Relaxed structures from a DFT study of the aqueous equilibrium [Cd(H2PO4)(H2O)5]⁺ ⇌ [Cd(HPO4)(H2O)5] + H⁺; ligand, in any protonation state: phosphate

They can include metastable forms and fragments. Learned potentials proposed many of the starting structures.

A dissolved species (1 Cd, 12 H, 9 O and 1 P atoms, charge +1, singlet), relaxed in B3LYP-D4 in a continuum of water:
23
pbc="F F F"
Cd 0.02 0.698 -0.557
O -0.342 0.029 1.588
P 0.158 -1.301 2.092
O 1.589 -1.656 1.854
O -0.105 -1.435 3.663
O -0.828 -2.377 1.396
O -2.039 1.823 -0.559
O 2.126 -0.354 -0.485
O -1.047 -1.295 -1.259
O 0.321 1.384 -2.769
O 1.056 2.705 0.081
H -1.004 -1.192 3.945
H -0.584 -3.306 1.55
H -2.19 2.314 -1.384
H -2.786 1.205 -0.496
H 2.089 -0.91 0.336
H 2.233 -0.98 -1.219
H -1.072 -1.878 -0.472
H -0.52 -1.776 -1.917
H -0.126 0.799 -3.402
H 1.255 1.377 -3.035
H 0.44 3.456 0.044
H 1.355 2.672 1.005

A dissolved species (1 Cd, 14 H, 10 O and 1 P atoms, charge +1, singlet), relaxed in B3LYP-D4 in a continuum of water:
26
pbc="F F F"
Cd 0.75 0.048 0.002
O -0.916 -0.629 -1.354
P -2.353 -0.794 -0.941
O -3.084 -1.446 -2.206
O -2.926 0.716 -0.839
O -2.666 -1.539 0.318
O -0.769 1.958 0.628
O 1.494 -2.191 0.586
O 2.308 -0.617 -1.723
O 2.23 0.865 1.607
O 1.236 2.049 -1.276
O -0.544 -0.862 1.916
H -3.989 -1.757 -2.034
H -3.81 0.781 -0.439
H -0.945 1.997 1.581
H -1.628 1.734 0.218
H 2.442 -2.26 0.778
H 1.049 -2.299 1.444
H 2.931 -1.308 -1.447
H 2.864 0.105 -2.056
H 2.818 0.168 1.941
H 2.822 1.545 1.245
H 2.156 2.348 -1.208
H 0.715 2.701 -0.777
H -1.392 -1.148 1.493
H -0.791 -0.166 2.544

A dissolved species (1 Cd, 12 H, 9 O and 1 P atoms, charge +1, singlet), relaxed in B3LYP-D4 in a continuum of water:
23
pbc="F F F"
Cd -0.089 -0.089 -0.847
O 1.044 -0.809 0.992
P 1.114 0.023 2.248
O 1.52 1.455 2.127
O 2.097 -0.654 3.311
O -0.367 -0.105 2.884
O 1.771 -0.336 -2.25
O 0.629 2.1 -0.365
O -2.002 0.193 0.527
O -1.397 0.632 -2.645
O -0.637 -2.302 -1.385
H 2.041 0.503 -2.658
H 0.983 2.04 0.561
H -1.462 -2.372 -1.892
H -2.131 1.2 -2.358
H -2.666 -0.497 0.374
H -0.12 2.714 -0.319
H 1.961 -1.609 3.441
H -1.695 0.061 1.447
H 1.601 -0.937 -2.994
H -0.785 -2.837 -0.588
H -0.894 1.171 -3.278
H -0.518 0.453 3.667

A dissolved species (1 Cd, 12 H, 9 O and 1 P atoms, charge +1, singlet), relaxed in B3LYP-D4 in a continuum of water:
23
pbc="F F F"
Cd 0.372 0.191 0.705
O 0.559 -1.008 -1.22
P -0.649 -1.375 -2.045
O -1.075 0.015 -2.752
O -1.814 -2.003 -1.353
O -0.233 -2.35 -3.241
O -0.653 1.88 -0.608
O 2.502 1.089 0.307
O -0.017 1.604 2.53
O 1.439 -1.386 2.068
O -1.64 -0.94 1.148
H 0.421 1.293 3.339
H -2.366 -0.321 1.324
H -1.472 2.213 -0.207
H 2.516 1.62 -0.507
H 0.893 -1.648 2.827
H -1.866 -1.382 0.288
H 0.333 2.498 2.382
H 2.786 1.698 1.009
H -0.93 1.449 -1.443
H 0.539 -2.057 -3.756
H 2.267 -1.054 2.453
H -1.912 -0.024 -3.247

A dissolved species (1 Cd, 10 H, 8 O and 1 P atoms, charge +1, singlet), relaxed in B3LYP-D4 in a continuum of water:
20
pbc="F F F"
Cd -0.326 0.642 0.151
O 0.381 -0.808 -1.639
P 0.685 -1.95 -0.701
O 2.187 -2.483 -0.851
O -0.131 -3.218 -1.214
O 0.381 -1.587 0.734
O 1.859 1.411 0.469
O -2.557 -0.016 0.017
O -0.827 1.491 2.244
O -0.832 2.455 -1.186
H -0.042 2.877 -1.563
H -2.884 0.008 -0.898
H 2.42 0.685 0.79
H -1.426 0.914 2.747
H -0.039 1.591 2.803
H -1.286 3.161 -0.696
H 2.856 -1.899 -0.453
H 2.267 1.689 -0.368
H -2.667 -0.94 0.297
H -0.019 -4.024 -0.681

A dissolved species (1 Cd, 12 H, 9 O and 1 P atoms, charge +1, singlet), relaxed in B3LYP-D4 in a continuum of water:
23
pbc="F F F"
Cd -0.33 0.418 -0.791
O 0.108 -0.934 1.269
P 1.581 -0.736 1.964
O 2.538 -1.253 0.937
O 1.69 0.676 2.445
O 1.538 -1.665 3.265
O -1.227 -1.471 -1.815
O 0.597 2.151 0.442
O -2.393 0.91 0.169
O 1.762 -0.297 -1.445
O -0.694 1.736 -2.666
H -0.634 -0.711 1.859
H 1.576 -2.619 3.078
H -0.876 -2.289 -1.427
H -2.19 -1.534 -1.708
H -0.086 2.757 0.77
H 1.013 1.746 1.251
H -2.355 0.877 1.14
H -3.084 0.273 -0.077
H 2.166 -0.719 -0.638
H 1.701 -0.999 -2.112
H -1.333 2.45 -2.502
H -1.066 1.231 -3.408

A dissolved species (1 Cd, 12 H, 9 O and 1 P atoms, charge +1, singlet), relaxed in B3LYP-D4 in a continuum of water:
23
pbc="F F F"
Cd 0.181 0.448 -0.838
O -0.715 -2.825 0.721
P -0.934 -1.737 1.721
O 0.255 -0.652 1.404
O -2.235 -0.995 1.755
O -0.57 -2.325 3.163
O 2.482 0.146 -1.018
O 0.052 1.526 -2.885
O 0.53 2.422 0.35
O -0.169 -1.682 -1.642
O -2.089 0.667 -0.392
H -0.354 -2.242 -0.838
H 0.273 0.101 2.022
H -2.284 0.126 0.42
H -0.872 -1.777 3.908
H 2.802 -0.539 -0.408
H 2.98 0.947 -0.783
H -0.031 2.49 -2.795
H 0.846 1.391 -3.428
H 1.467 2.563 0.563
H 0.074 2.414 1.208
H 0.634 -2.049 -2.044
H -2.322 1.581 -0.164

A dissolved species (1 Cd, 12 H, 9 O and 1 P atoms, charge +1, singlet), relaxed in B3LYP-D4 in a continuum of water:
23
pbc="F F F"
Cd 0.259 0.392 -0.81
O -0.83 -2.787 0.83
P -0.989 -1.66 1.796
O 0.266 -0.657 1.457
O -2.243 -0.84 1.798
O -0.67 -2.223 3.259
O 2.526 -0.07 -1.048
O 0.225 1.41 -2.895
O 0.883 2.318 0.342
O -0.208 -1.74 -1.565
O -1.992 0.748 -0.385
H -0.426 -2.272 -0.751
H 0.34 0.096 2.071
H -2.218 0.237 0.439
H -0.95 -1.638 3.984
H 2.763 -0.934 -0.672
H 3.081 0.572 -0.574
H 1.082 1.805 -3.129
H -0.415 2.14 -2.955
H 0.765 3.12 -0.194
H 0.339 2.461 1.134
H 0.575 -2.158 -1.957
H -2.164 1.68 -0.176

A dissolved species with 12 outer waters (1 Cd, 36 H, 21 O and 1 P atoms, charge +1, singlet), relaxed in B3LYP-D4 in a continuum of water:
59
pbc="F F F"
Cd -0.802 0.749 -0.447
O -1.292 -0.248 1.576
P -0.727 -1.589 2
O 0.785 -1.669 2.003
O -1.217 -1.979 3.447
O -1.348 -2.652 0.992
O -2.964 1.649 -0.821
O 1.42 -0.088 -0.16
O -1.644 -1.224 -1.418
O -0.101 1.254 -2.64
O -0.412 2.737 0.592
H -2.217 -1.906 3.611
H -0.963 -3.59 1.015
H -2.843 2.229 -1.613
H -3.57 0.947 -1.106
H 1.357 -0.612 0.674
H 1.702 -0.749 -0.838
H -1.543 -1.917 -0.733
H -1.027 -1.45 -2.153
H 0.102 0.385 -3.06
H 0.732 1.791 -2.64
H -0.264 3.443 -0.09
H 0.4 2.718 1.167
O 1.827 2.666 2.11
H 1.861 1.828 2.633
H 2.461 2.517 1.376
O -0.253 -5.019 0.976
H 0.656 -4.702 0.754
H -0.538 -5.554 0.219
O -0.077 4.516 -1.45
H -0.823 4.209 -2.009
H 0.71 4.081 -1.847
O 3.214 1.936 -0.212
H 2.649 1.122 -0.177
H 4.132 1.627 -0.221
O 2.01 2.941 -2.424
H 2.612 3.147 -3.154
H 2.575 2.628 -1.672
O -2.067 3.125 -2.917
H -1.402 2.416 -3.082
H -2.493 3.308 -3.768
O -3.763 0.559 2.358
H -2.87 0.313 2.01
H -4.336 0.603 1.578
O 2.281 -2.145 -1.76
H 3.212 -2.085 -2.024
H 2.253 -2.765 -0.987
O 0.249 -1.369 -3.381
H 1.027 -1.749 -2.906
H 0.205 -1.809 -4.243
O 2.03 -3.591 0.544
H 2.859 -3.863 0.967
H 1.646 -2.887 1.129
O -3.787 -1.729 3.816
H -4.017 -1.546 4.74
H -3.934 -0.876 3.33
O 1.927 0.308 3.553
H 1.566 -0.437 3.016
H 2.835 0.048 3.77

A dissolved species with 12 outer waters (1 Cd, 38 H, 22 O and 1 P atoms, charge +1, singlet), relaxed in B3LYP-D4 in a continuum of water:
62
pbc="F F F"
Cd 0.909 0.089 0.238
O -0.757 -1.069 -0.826
P -2.186 -1.286 -0.367
O -2.98 -2.166 -1.411
O -2.852 0.174 -0.401
O -2.384 -1.918 0.981
O -0.821 1.589 0.893
O 1.149 -1.849 1.579
O 2.531 -1.016 -1.076
O 2.06 1.036 2.095
O 1.714 1.861 -1.093
O -0.93 -1.456 3.225
H -2.907 -1.915 -2.389
H -3.816 0.228 -0.074
H -0.836 1.58 1.881
H -1.676 1.222 0.582
H 2.01 -1.767 2.047
H 0.437 -1.784 2.274
H 2.284 -1.974 -1.077
H 2.463 -0.68 -1.999
H 2.629 0.313 2.452
H 2.696 1.689 1.717
H 1.889 1.514 -2.001
H 1.031 2.57 -1.17
H -1.531 -1.529 2.444
H -0.818 -0.496 3.391
O -4.892 -1.923 2.027
H -3.956 -1.976 1.706
H -4.826 -1.755 2.979
O 4.807 -0.261 0.328
H 4.637 0.701 0.412
H 4.069 -0.575 -0.243
O 3.824 2.404 0.536
H 4.187 3.302 0.53
H 3.141 2.368 -0.176
O -0.566 -0.068 -3.379
H -1.054 0.773 -3.193
H -0.549 -0.497 -2.488
O -5.308 0.242 0.446
H -5.282 -0.499 1.106
H -5.509 1.041 0.957
O -2.13 2.006 -2.501
H -2.465 1.421 -1.792
H -1.567 2.656 -2.028
O -0.275 1.279 3.514
H -0.355 1.913 4.242
H 0.662 1.313 3.209
O -0.394 3.547 -0.931
H -0.381 4.489 -0.703
H -0.61 3.055 -0.104
O 1.573 -3.513 -0.574
H 2.214 -4.206 -0.356
H 1.336 -3.098 0.288
O 2.072 0.41 -3.363
H 1.109 0.247 -3.55
H 2.511 0.563 -4.213
O 3.613 -1.153 2.588
H 4.192 -1.374 3.332
H 4.197 -0.901 1.823
O -2.789 -1.54 -3.943
H -2.603 -2.324 -4.482
H -1.942 -1.025 -3.921

A dissolved species (1 Cd, 11 H, 9 O and 1 P atoms, singlet), relaxed in B3LYP-D4 in a continuum of water:
22
pbc="F F F"
Cd 0.073 0.622 -0.502
O 1.042 -1.33 3.549
P 0.388 -1.042 2.225
O 0.771 0.315 1.613
O -1.233 -0.813 2.476
O 0.506 -2.167 1.19
O -1.101 -1.464 -0.821
O -0.697 1.185 -2.614
O -1.954 1.187 0.615
O 1.857 -0.946 -0.957
O 1.175 2.676 -0.62
H 1.67 2.801 -1.446
H -0.819 -1.885 -1.648
H -2.737 0.991 0.077
H -0.731 0.422 -3.214
H 1.622 -1.539 -0.202
H 2.719 -0.567 -0.724
H -0.14 1.84 -3.065
H -1.702 -1.615 2.757
H -0.597 -1.935 -0.099
H -1.947 0.504 1.323
H 1.837 2.76 0.087

A dissolved species (1 Cd, 9 H, 8 O and 1 P atoms, singlet), relaxed in B3LYP-D4 in a continuum of water:
19
pbc="F F F"
Cd 0.214 0.783 0.314
O -1.335 -0.108 -0.992
P -1.375 -1.655 -1.005
O -1.761 -2.217 0.353
O -0.089 -2.225 -1.591
O -2.611 -2.072 -1.979
O 1.77 -0.523 -0.801
O -0.3 2.944 -0.266
O 1.7 1.754 1.788
O -0.668 -0.491 2.044
H -2.461 -1.827 -2.907
H 1.174 -1.257 -1.151
H 2.399 -0.95 -0.199
H -0.579 3.029 -1.193
H 0.44 3.564 -0.159
H 2.367 2.304 1.345
H 2.207 1.092 2.287
H -1.113 -1.232 1.527
H 0.02 -0.913 2.583

A dissolved species (1 Cd, 11 H, 9 O and 1 P atoms, singlet), relaxed in B3LYP-D4 in a continuum of water:
22
pbc="F F F"
Cd 0.172 0.553 -0.596
O 1.211 -2.232 1.424
P 0.228 -1.221 1.986
O 0.607 0.223 1.596
O 0.391 -1.339 3.601
O -1.235 -1.491 1.624
O -1.017 -1.51 -1.098
O -0.25 1.115 -2.8
O -1.979 0.958 0.43
O 1.978 -0.98 -0.875
O 1.196 2.649 -0.568
H 1.852 2.756 -1.276
H -1.259 -1.713 -0.157
H -2.721 0.828 -0.182
H -0.955 0.573 -3.192
H 1.838 -1.527 -0.051
H 2.833 -0.539 -0.748
H -0.548 2.035 -2.904
H -0.225 -0.767 4.088
H -1.856 -1.303 -1.538
H -1.949 0.137 0.98
H 1.688 2.795 0.257

A dissolved species (1 Cd, 9 H, 8 O and 1 P atoms, singlet), relaxed in B3LYP-D4 in a continuum of water:
19
pbc="F F F"
Cd 0.433 0.56 -0.47
O -0.335 0.037 1.542
P -0.82 -1.425 1.689
O 0.322 -2.414 1.521
O -2.026 -1.687 0.795
O -1.281 -1.602 3.24
O 0.817 2.756 0.091
O -1.507 -0.309 -1.397
O 1.391 1.127 -2.491
O 1.827 -1.294 -0.35
H -2.069 -1.079 3.463
H 0.608 3.384 -0.621
H 0.278 3.039 0.849
H -1.847 -0.853 -0.618
H -2.17 0.381 -1.556
H 0.936 1.866 -2.927
H 1.353 0.393 -3.128
H 2.71 -1.065 -0.021
H 1.378 -1.815 0.386

A dissolved species (1 Cd, 11 H, 9 O and 1 P atoms, singlet), relaxed in B3LYP-D4 in a continuum of water:
22
pbc="F F F"
Cd -0.743 -0.289 -0.079
O 0.058 1.251 1.351
P 1.559 1.545 1.196
O 1.559 2.374 -0.239
O 2.131 2.438 2.264
O 2.346 0.253 0.942
O -0.733 1.503 -1.653
O -1.772 -1.879 -1.418
O 0.41 -1.715 1.483
O 1.294 -0.742 -1.304
O -2.879 -0.011 0.815
H -3.454 -0.785 0.699
H 1.241 -1.18 1.473
H -1.474 2.113 -1.511
H 1.43 -1.701 -1.359
H -1.183 -2.173 -2.134
H 1.887 -0.433 -0.563
H 2.448 2.565 -0.577
H -1.995 -2.688 -0.927
H 0.654 -2.573 1.102
H -2.848 0.141 1.774
H 0.063 1.986 -1.335

A dissolved species (1 Cd, 9 H, 8 O and 1 P atoms, singlet), relaxed in B3LYP-D4 in a continuum of water:
19
pbc="F F F"
Cd 0.838 -0.125 -0.19
O -0.116 0.379 1.734
P -1.612 0.744 1.806
O -2.305 -0.718 1.431
O -2.068 1.134 3.186
O -2.02 1.71 0.697
O 2.929 -0.129 0.771
O 1.924 -0.867 -2.087
O -0.623 -1.931 -0.362
O -0.271 1.61 -1.214
H -3.27 -0.667 1.331
H 2.981 0.462 1.541
H 3.638 0.164 0.174
H 2.699 -0.324 -2.31
H 1.353 -0.828 -2.872
H -1.374 -1.643 0.212
H -0.994 -2.03 -1.253
H -1.03 1.722 -0.546
H -0.679 1.336 -2.05

A dissolved species (1 Cd, 11 H, 9 O and 1 P atoms, singlet), relaxed in B3LYP-D4 in a continuum of water:
22
pbc="F F F"
Cd -0.526 -0.293 -0.191
O 2.146 0.919 1.839
P 2.65 0.006 0.724
O 1.561 -0.956 0.218
O 2.852 0.978 -0.611
O 3.967 -0.668 1.006
O -0.789 -1.701 -2.069
O 0.344 1.358 -1.659
O -1.48 -2.032 1.098
O -0.428 1.233 1.6
O -2.698 0.494 -0.639
H 3.461 1.716 -0.451
H -0.912 -1.19 -2.886
H -1.576 -2.267 -2.007
H 1.292 1.39 -1.385
H -0.014 2.238 -1.461
H -0.87 -2.309 1.802
H -2.28 -1.735 1.563
H -0.876 0.875 2.381
H 0.564 1.169 1.795
H -3.331 -0.231 -0.772
H -3.056 1.006 0.105

A dissolved species (1 Cd, 13 H, 10 O and 1 P atoms, singlet), relaxed in B3LYP-D4 in a continuum of water:
25
pbc="F F F"
Cd 0.49 0.43 0.034
O -1.247 -0.474 -1.526
P -1.948 -1.901 -0.995
O -2.773 -2.451 -2.13
O -2.744 -1.501 0.244
O -0.688 -2.709 -0.661
O -0.116 2.372 -1.134
O 2.663 1.289 -0.463
O 0.552 -1.521 1.382
O 1.066 1.684 2.007
O 1.453 -1.24 -1.433
O -1.591 0.663 1.242
H -1.906 0.207 -1.741
H 0.446 3.127 -0.892
H -1.021 2.652 -0.922
H 3.132 1.624 0.318
H 3.252 0.616 -0.841
H 0.058 -2.129 0.761
H -0.024 -1.412 2.154
H 1.815 1.314 2.501
H 0.305 1.6 2.605
H 0.759 -1.94 -1.305
H 2.264 -1.608 -1.051
H -2.079 1.439 0.925
H -2.115 -0.133 0.92

A dissolved species with 12 outer waters (1 Cd, 35 H, 21 O and 1 P atoms, singlet), relaxed in B3LYP-D4 in a continuum of water:
58
pbc="F F F"
Cd 0.175 0.354 -0.917
O 1.668 -2.645 0.751
P 0.293 -2.22 1.244
O 0.11 -0.679 1.138
O 0.266 -2.573 2.809
O -0.857 -2.924 0.534
O -1.233 -1.398 -1.673
O 0.938 1.368 -2.901
O -1.779 1.664 -1.108
O 1.937 -1.141 -1.479
O 1.079 2.188 0.28
H 1.83 2.525 -0.265
H -1.166 -2.055 -0.928
H -2.575 1.074 -1.131
H 1.106 0.627 -3.535
H 1.915 -1.809 -0.743
H 2.806 -0.67 -1.368
H 0.211 1.928 -3.274
H -0.449 -2.115 3.34
H -2.159 -1.068 -1.631
H -1.847 2.226 -0.3
H 1.465 1.845 1.124
O -3.704 -0.216 -1.248
H -3.995 -0.445 -0.324
H -4.505 -0.153 -1.789
O -1.582 -1.296 4.271
H -1.775 -0.504 3.716
H -1.175 -0.949 5.08
O 4.249 0.155 -0.945
H 3.931 1.077 -1.041
H 4.127 -0.097 0.004
O 3.707 -0.921 1.547
H 3.184 -0.254 2.039
H 3.022 -1.58 1.273
O 3 2.597 -1.585
H 2.345 2.246 -2.236
H 3.363 3.41 -1.968
O 1.775 0.855 2.528
H 1.449 1.107 3.405
H 1.102 0.227 2.145
O -0.993 -5.62 0.512
H -0.925 -4.629 0.54
H -0.711 -5.909 1.392
O 1.422 -1 -4.164
H 2.237 -1.088 -4.681
H 1.665 -1.272 -3.248
O -4.165 -0.789 1.334
H -4.964 -0.411 1.731
H -3.41 -0.268 1.715
O -1.258 2.818 -3.532
H -1.15 3.78 -3.471
H -1.574 2.533 -2.641
O -1.37 3.054 1.204
H -1.54 3.992 1.379
H -0.423 2.984 0.944
O -1.986 0.521 2.274
H -1.229 0.074 1.808
H -1.879 1.471 2.065

A dissolved species with 12 outer waters (1 Cd, 33 H, 20 O and 1 P atoms, singlet), relaxed in B3LYP-D4 in a continuum of water:
55
pbc="F F F"
Cd -0.257 2.026 0.861
O -1.572 1.181 -0.746
P -1.284 -0.281 -1.09
O -1.408 -1.193 0.138
O 0.08 -0.447 -1.771
O -2.428 -0.702 -2.14
O 1.6 0.832 0.059
O -0.038 4.138 0.089
O 0.78 2.791 2.773
O -1.196 0.446 2.275
H -2.347 -1.673 -2.402
H 1.204 0.298 -0.68
H 1.934 0.162 0.711
H 0.1 4.101 -0.9
H 0.814 4.45 0.474
H 1.546 3.324 2.458
H 1.116 1.987 3.232
H -1.301 -0.304 1.633
H -0.47 0.209 2.895
O 0.244 3.942 -2.556
H 0.859 4.575 -2.954
H 0.558 3.046 -2.85
O 0.618 -2.892 0.722
H 0.15 -3.614 1.2
H -0.104 -2.247 0.499
O 3.356 2.8 -0.681
H 2.748 2.048 -0.474
H 3.011 3.173 -1.507
O 1.137 0.262 3.763
H 1.668 -0.31 3.155
H 1.296 -0.064 4.661
O -2.118 -3.305 -2.58
H -2.456 -3.549 -1.691
H -1.135 -3.347 -2.478
O 2.331 -1.137 1.788
H 1.753 -1.88 1.456
H 3.241 -1.471 1.781
O 2.437 4.407 1.308
H 3.009 5.16 1.516
H 2.897 3.887 0.599
O -1.081 -4.847 1.769
H -1.809 -4.413 1.262
H -1.323 -4.737 2.701
O -2.82 -3.459 0.143
H -3.749 -3.297 0.362
H -2.375 -2.567 0.17
O 0.63 -3.09 -2.137
H 0.508 -2.108 -2.111
H 0.723 -3.299 -1.184
O -5.028 -0.723 -0.981
H -5.591 -1.194 -1.614
H -4.144 -0.709 -1.404
O 1.033 1.48 -3.387
H 0.66 0.764 -2.807
H 1.995 1.373 -3.329

A dissolved species with 12 outer waters (1 Cd, 37 H, 22 O and 1 P atoms, singlet), relaxed in B3LYP-D4 in a continuum of water:
61
pbc="F F F"
Cd 1.044 0.839 0.508
O -0.469 -0.556 -0.788
P -0.897 -1.991 -0.134
O -1.7 -2.749 -1.176
O -1.698 -1.647 1.127
O 0.462 -2.624 0.184
O 0.497 2.682 -0.763
O 3.246 1.7 0.189
O 1.587 -0.947 1.93
O 1.496 2.13 2.583
O 2.252 -0.791 -1.035
O -1.194 1.042 1.514
H -1.196 -0.078 -1.292
H 0.947 3.424 -0.297
H -0.473 2.841 -0.679
H 3.207 2.639 0.446
H 3.747 1.232 0.901
H 1.312 -1.716 1.359
H 0.952 -1.01 2.69
H 2.326 1.794 2.956
H 0.802 1.952 3.262
H 1.784 -1.603 -0.74
H 3.186 -0.931 -0.815
H -1.698 1.614 0.889
H -1.521 0.119 1.387
O -0.786 0.67 -4.453
H -0.01 0.117 -4.169
H -0.419 1.545 -4.646
O -3.995 -1.479 -1.903
H -4.284 -1.214 -1.001
H -3.189 -2.024 -1.708
O 1.239 -0.984 -3.706
H 0.756 -1.842 -3.596
H 1.639 -0.82 -2.827
O 1.602 -4.494 -1.409
H 2.53 -4.229 -1.495
H 1.201 -3.824 -0.795
O -0.681 1.409 4.089
H -1.081 1.392 3.182
H -1.233 1.999 4.623
O 4.201 -0.029 2.08
H 3.315 -0.453 2.155
H 4.427 0.256 2.978
O -0.115 -3.353 -3.322
H 0.565 -3.853 -2.818
H -0.765 -3.116 -2.612
O -4.282 -0.844 0.825
H -3.345 -1.142 0.957
H -4.256 0.115 0.963
O -2.22 2.63 -0.453
H -2.412 1.977 -1.176
H -2.906 3.312 -0.492
O -0.487 -1.414 3.623
H -0.708 -0.518 3.946
H -0.993 -1.523 2.782
O -2.325 0.649 -2.226
H -1.854 0.675 -3.098
H -3.01 -0.067 -2.26
O 2.038 4.234 0.896
H 1.784 3.711 1.689
H 2.057 5.163 1.169

A dissolved species with 12 outer waters (1 Cd, 37 H, 22 O and 1 P atoms, singlet), relaxed in B3LYP-D4 in a continuum of water:
61
pbc="F F F"
Cd 1.326 0.816 -0.31
O -2.217 1.779 -0.375
P -1.956 0.356 -0.844
O -0.709 -0.24 -0.14
O -3.198 -0.577 -0.426
O -1.827 0.233 -2.358
O 2.02 0.163 1.816
O 0.161 2.692 0.52
O 2.597 -1.153 -0.885
O 0.325 -2.696 -0.57
O 0.814 1.067 -2.591
O 3.287 2.06 -0.511
H -3.413 -0.538 0.562
H 1.933 -0.807 1.957
H 2.95 0.425 1.959
H -0.753 2.492 0.182
H 0.085 2.54 1.493
H 3.319 -1.287 -0.251
H 1.937 -1.865 -0.702
H -0.133 -1.817 -0.5
H 0.355 -2.907 -1.532
H 1.32 0.362 -3.072
H -0.132 0.79 -2.664
H 3.691 2.095 0.396
H 3.099 2.981 -0.751
O 0.39 -3.025 -3.336
H -0.562 -2.763 -3.481
H 0.497 -3.889 -3.762
O 2.362 3.105 3.647
H 1.492 2.655 3.535
H 2.56 3.039 4.594
O -0.132 1.99 3.186
H -0.871 2.396 3.663
H -0.386 1.043 3.043
O -2.778 2.197 -3.976
H -2.446 1.476 -3.384
H -2.818 1.792 -4.855
O 2.256 -1.005 -3.651
H 1.591 -1.733 -3.668
H 2.654 -1.099 -2.762
O -2.175 -2.24 -3.427
H -2.065 -1.315 -3.083
H -2.441 -2.742 -2.628
O 4.165 1.877 2.033
H 5.078 2.001 2.333
H 3.585 2.374 2.669
O 1.23 -2.455 2.102
H 0.993 -2.757 1.2
H 1.693 -3.197 2.519
O -2.617 -3.325 -0.816
H -1.665 -3.352 -0.605
H -2.874 -2.403 -0.603
O -3.651 -0.428 2.171
H -3.707 0.557 2.221
H -2.733 -0.621 2.467
O -0.902 -0.567 2.531
H -0.265 -1.288 2.698
H -0.836 -0.435 1.548
O -3.552 2.314 1.899
H -2.914 2.707 2.513
H -3.037 2.155 1.062
